Relaxed structures: Fm-3m TaN(100) on I-42m Zr3GeO8(001)

5 cells of TaN(100) on 2 of Zr3GeO8(001), with [031] along [110]; the film is strained by +2.1% and +2.1% in the plane and −0.6% along its normal. The learned potential PET-MAD placed the film on the substrate, for up to three pairs of terminations. DFT then relaxed up to 6 Å on each side of the interface, with the rest of the substrate held and the rest of the film rigid, and the same atoms of each slab alone.

The interface (8 Ge, 30 N, 64 O, 30 Ta and 24 Zr atoms), relaxed in r2SCAN+rVV10:
156
Lattice="5.0088 5.0088 0 -5.0088 5.0088 0 0 0 48" pbc="T T F"
O 1.163 1.177 7.382
O -1.17 3.853 7.383
O 3.839 3.853 7.383
O 1.163 6.186 7.382
Zr -0.005 2.514 8.341
Zr -2.511 5.018 8.34
Zr 2.498 5.018 8.34
Zr -0.005 7.523 8.341
O -1.504 1.508 9.232
O -3.507 3.511 9.231
O 1.502 3.511 9.231
O -1.504 6.517 9.232
O 1.074 1.077 10.058
O -1.073 3.934 10.057
O 1.074 6.085 10.058
O -1.073 8.943 10.057
Zr -2.505 2.506 10.944
Zr 2.503 2.506 10.944
Ge 0 0 10.969
Ge 0 5.009 10.969
O -1.078 1.078 11.881
O -3.929 3.932 11.881
O 1.079 3.932 11.881
O -1.078 6.087 11.881
O 1.519 1.519 12.624
O -1.519 3.49 12.624
O 3.49 3.49 12.624
O 1.519 6.528 12.624
Zr 0 2.504 13.576
Zr -2.504 5.009 13.576
Zr 2.504 5.009 13.576
Zr 0 7.513 13.576
O -0.985 0.985 14.527
O -4.023 4.023 14.527
O 0.985 4.023 14.527
O -0.985 5.994 14.527
O 1.435 1.435 15.252
O -1.435 3.573 15.252
O 3.573 3.573 15.252
O 1.435 6.444 15.252
Zr 0 0 16.189
Ge -2.504 2.504 16.189
Ge 2.504 2.504 16.189
Zr 0 5.009 16.189
O -1.435 1.435 17.126
O -3.573 3.573 17.126
O 1.435 3.573 17.126
O -1.435 6.444 17.126
O 0.986 0.986 17.851
O -0.986 4.023 17.851
O 4.023 4.023 17.851
O 0.986 5.994 17.851
Zr 0 2.504 18.803
Zr -2.504 5.009 18.803
Zr 2.504 5.009 18.803
Zr 0 7.513 18.803
O -1.519 1.519 19.755
O -3.49 3.49 19.755
O 1.519 3.49 19.755
O -1.519 6.528 19.755
O 1.069 1.069 20.48
O -1.069 3.94 20.48
O 3.94 3.94 20.48
O 1.069 6.078 20.48
Ge 0 0 21.416
Zr -2.504 2.504 21.416
Zr 2.504 2.504 21.416
Ge 0 5.009 21.416
O -3.9 3.983 22.338
O 3.901 6.055 22.322
O 1.073 3.963 22.366
O -1.095 6.022 22.378
O 1.492 1.526 23.035
O -1.522 3.457 23.131
O 1.492 6.522 23.063
O -1.465 8.424 23.071
Zr -2.554 5.019 23.911
Zr 2.567 5.028 24.03
Zr -0.019 2.482 24.089
Zr -0.028 7.392 24.074
O -0.743 0.788 24.847
O 1.204 8.785 24.946
O 1.266 3.739 25.002
O -0.98 5.8 25.043
O 1.649 6.149 25.68
O -3.522 6.382 25.691
O -1.309 8.609 25.658
O -1.252 3.149 26.029
Ge 2.206 2.883 26.42
Zr -4.662 4.84 26.477
Zr -0.714 4.968 26.941
Ge 2.56 7.002 26.968
O 0.976 3.682 27.525
O -2.704 4.619 27.512
O -1.619 7.085 27.541
O 4.023 5.841 27.567
N -0.467 5.427 29.263
N 0.336 8.622 29.283
N 1.395 1.514 29.389
Ta -2.613 4.629 29.55
Ta -1.606 7.471 29.537
Ta -0.533 0.537 29.585
N -1.442 2.64 29.626
Ta 0.687 3.501 29.602
N 2.515 4.633 29.629
Ta 1.491 6.83 29.564
Ta -0.498 5.752 31.493
Ta 0.661 8.607 31.543
Ta 1.549 1.729 31.616
N -0.494 0.596 31.706
Ta -1.707 2.68 31.731
N 0.336 3.66 31.747
Ta 2.431 4.392 31.741
N -2.425 4.751 31.785
N 1.51 6.475 31.76
N -1.352 7.681 31.783
N 0.391 8.54 33.73
N -1.287 2.533 33.835
N 2.58 4.814 33.834
N -0.501 5.625 33.832
N -3.433 6.461 33.789
Ta 0.675 3.595 33.905
Ta -2.517 4.413 33.916
Ta 1.589 6.787 33.946
Ta -1.668 7.693 33.947
Ta -0.325 0.519 33.979
Ta 1.375 1.628 35.982
Ta -1.631 2.63 35.982
Ta 2.376 4.633 35.982
Ta -0.629 5.635 35.982
Ta 0.373 8.64 35.982
N 0.358 3.637 36.119
N -2.648 4.638 36.119
N 4.365 5.64 36.119
N 1.359 6.642 36.119
N -1.646 7.644 36.119
N 1.537 1.603 38.149
N -1.468 2.604 38.149
N 2.539 4.608 38.149
N -0.467 5.61 38.149
N 0.535 8.615 38.149
Ta -0.472 0.593 38.355
Ta 0.53 3.598 38.355
Ta -2.475 4.6 38.355
Ta 1.532 6.604 38.355
Ta -1.473 7.605 38.355
Ta 1.373 1.575 40.274
Ta -1.633 2.577 40.274
Ta 2.374 4.58 40.274
Ta -0.631 5.582 40.274
Ta 0.371 8.588 40.274
N 0.379 3.581 40.611
N -2.627 4.583 40.611
N 4.386 5.585 40.611
N 1.38 6.586 40.611
N -1.625 7.588 40.611

The strained slab of Fm-3m TaN(100) alone (30 N and 30 Ta atoms), relaxed in r2SCAN+rVV10:
60
Lattice="5.0088 5.0088 0 -5.0088 5.0088 0 0 0 25.6" pbc="T T F"
N 0.535 8.649 7.121
N 1.619 1.641 7.191
N -1.339 2.68 7.235
N 2.577 4.783 7.176
N -0.444 5.694 7.384
Ta -0.36 0.626 7.52
Ta -2.489 4.635 7.547
Ta 1.635 6.765 7.529
Ta -1.489 7.801 7.536
Ta 0.648 3.661 7.551
Ta 0.686 8.665 9.444
Ta 1.627 1.841 9.467
Ta -1.611 2.761 9.481
Ta 2.512 4.56 9.475
Ta -0.392 5.604 9.54
N -0.44 0.7 9.564
N -2.44 4.861 9.642
N 1.548 6.556 9.629
N -1.273 7.637 9.626
N 0.421 3.629 9.659
N -1.239 2.657 11.645
N 2.625 4.864 11.642
N -3.327 6.56 11.641
N 0.482 8.686 11.622
N -0.412 5.684 11.741
Ta -0.309 0.698 11.847
Ta 0.769 3.621 11.836
Ta -2.438 4.502 11.812
Ta 1.676 6.859 11.829
Ta -1.563 7.815 11.823
Ta 1.393 1.636 13.851
Ta -1.613 2.637 13.851
Ta 2.394 4.641 13.851
Ta -0.611 5.643 13.851
Ta 0.391 8.648 13.851
N -0.626 0.639 13.987
N 0.375 3.644 13.987
N -2.63 4.646 13.987
N 1.377 6.649 13.987
N -1.628 7.651 13.987
N 1.555 1.61 16.018
N -1.451 2.612 16.018
N 2.556 4.616 16.018
N -0.449 5.617 16.018
N 0.553 8.623 16.018
Ta -0.454 0.601 16.223
Ta 0.548 3.606 16.223
Ta -2.457 4.608 16.223
Ta 1.55 6.611 16.223
Ta -1.456 7.613 16.223
Ta 1.39 1.583 18.142
Ta -1.615 2.585 18.142
Ta 2.392 4.588 18.142
Ta -0.613 5.59 18.142
Ta 0.389 8.595 18.142
N 0.396 3.589 18.479
N -2.609 4.591 18.479
N 4.403 5.592 18.479
N 1.398 6.594 18.479
N -1.607 7.596 18.479

The interface (8 Ge, 30 N, 64 O, 30 Ta and 24 Zr atoms), relaxed in r2SCAN+rVV10:
156
Lattice="5.0088 5.0088 0 -5.0088 5.0088 0 0 0 48" pbc="T T F"
O 1.334 1.342 7.374
O -1.346 3.671 7.373
O 3.663 3.671 7.373
O 1.334 6.351 7.374
Ge 2.499 2.505 8.079
Ge 2.499 7.514 8.079
Zr -0.006 5.011 8.31
Zr 5.003 5.011 8.31
O 1.418 3.585 9.042
O -1.429 6.434 9.041
O 3.58 6.434 9.041
O 1.418 8.594 9.042
O 0.961 0.966 9.976
O -0.971 4.044 9.975
O 4.038 4.044 9.975
O 0.961 5.975 9.976
Zr -0.002 2.507 10.865
Zr -2.508 5.012 10.866
Zr 2.501 5.012 10.866
Zr -0.002 7.516 10.865
O -1.531 1.532 11.796
O -3.479 3.48 11.795
O 1.53 3.48 11.795
O -1.531 6.541 11.796
O 1.069 1.069 12.558
O -1.069 3.94 12.558
O 3.94 3.94 12.558
O 1.069 6.078 12.558
Ge 0 0 13.495
Zr -2.504 2.504 13.495
Zr 2.504 2.504 13.495
Ge 0 5.009 13.495
O -1.069 1.069 14.432
O -3.94 3.94 14.432
O 1.069 3.94 14.432
O -1.069 6.078 14.432
O 1.519 1.519 15.157
O -1.519 3.49 15.157
O 3.49 3.49 15.157
O 1.519 6.528 15.157
Zr 0 2.504 16.109
Zr -2.504 5.009 16.109
Zr 2.504 5.009 16.109
Zr 0 7.513 16.109
O -0.985 0.985 17.06
O -4.023 4.023 17.06
O 0.985 4.023 17.06
O -0.985 5.994 17.06
O 1.435 1.435 17.785
O -1.435 3.573 17.785
O 3.573 3.573 17.785
O 1.435 6.444 17.785
Zr 0 0 18.722
Ge -2.504 2.504 18.722
Ge 2.504 2.504 18.722
Zr 0 5.009 18.722
O -1.435 1.435 19.659
O -3.573 3.573 19.659
O 1.435 3.573 19.659
O -1.435 6.444 19.659
O 0.986 0.986 20.384
O -0.986 4.023 20.384
O 4.023 4.023 20.384
O 0.986 5.994 20.384
Zr 0 2.504 21.336
Zr -2.504 5.009 21.336
Zr 2.504 5.009 21.336
Zr 0 7.513 21.336
O -3.502 3.524 22.286
O 1.476 3.535 22.305
O 3.465 6.542 22.251
O -1.568 6.555 22.258
O -1.048 3.912 22.954
O 3.92 3.939 23.022
O 0.992 1.059 23.107
O 1.019 6.162 23.09
Zr -2.459 2.562 23.878
Ge 0.009 4.966 23.917
Zr 2.464 2.541 23.972
Ge 4.933 4.983 24.071
O -1.184 5.927 24.784
O 1.166 4.078 24.876
O 3.656 5.963 24.87
O 0.992 8.846 24.979
O -1.558 3.376 25.514
O -1.573 8.281 25.619
O 1.144 1.453 25.738
Zr -2.42 5.234 26.335
Zr -0.811 1.916 26.785
Zr 2.114 4.263 26.865
O 1.547 6.198 27.02
Zr 0.129 7.872 27.005
O 4.227 4.882 27.356
O 0.383 3.355 27.453
O -3.079 3.804 27.508
O -1.442 6.579 27.484
N -1.567 2.046 29.133
N 2.412 3.934 29.127
N -3.807 5.984 29.207
N 0.192 7.854 29.268
Ta 0.471 3.037 29.533
Ta -2.763 4.02 29.527
N -0.642 4.907 29.546
Ta 4.312 4.998 29.496
Ta 1.452 5.995 29.478
Ta -1.794 6.736 29.537
Ta -1.764 1.776 31.43
Ta 2.313 4.021 31.42
Ta -3.606 5.913 31.496
Ta 0.438 8.046 31.472
N 0.282 2.924 31.65
N -2.594 3.837 31.718
N 4.409 4.923 31.696
Ta -0.86 5.033 31.65
N 1.175 5.942 31.672
N -1.622 7.105 31.67
N -1.646 2.117 33.645
N 2.356 3.81 33.645
N -3.815 5.84 33.669
N -0.477 4.899 33.755
Ta 4.103 5.065 33.828
Ta -1.723 6.783 33.812
N 0.326 7.964 33.75
Ta 0.443 2.854 33.856
Ta -2.583 4.103 33.863
Ta 1.499 5.916 33.861
Ta -1.834 1.967 35.882
Ta 2.174 3.97 35.882
Ta -0.832 4.972 35.882
Ta -3.837 5.974 35.882
Ta 0.17 7.977 35.882
N 0.155 2.974 36.019
N -2.851 3.975 36.019
N 4.162 4.977 36.019
N 1.156 5.979 36.019
N -1.849 6.981 36.019
N -1.671 1.942 38.05
N 2.336 3.945 38.05
N -0.67 4.947 38.05
N -3.675 5.949 38.05
N 0.332 7.952 38.05
Ta 0.327 2.935 38.255
Ta -2.678 3.937 38.255
Ta 4.334 4.939 38.255
Ta 1.329 5.941 38.255
Ta -1.676 6.942 38.255
Ta -1.836 1.914 40.174
Ta 2.171 3.918 40.174
Ta -0.834 4.919 40.174
Ta -3.839 5.921 40.174
Ta 0.168 7.925 40.174
N 0.176 2.918 40.511
N -2.83 3.92 40.511
N 4.183 4.922 40.511
N 1.177 5.923 40.511
N -1.828 6.925 40.511
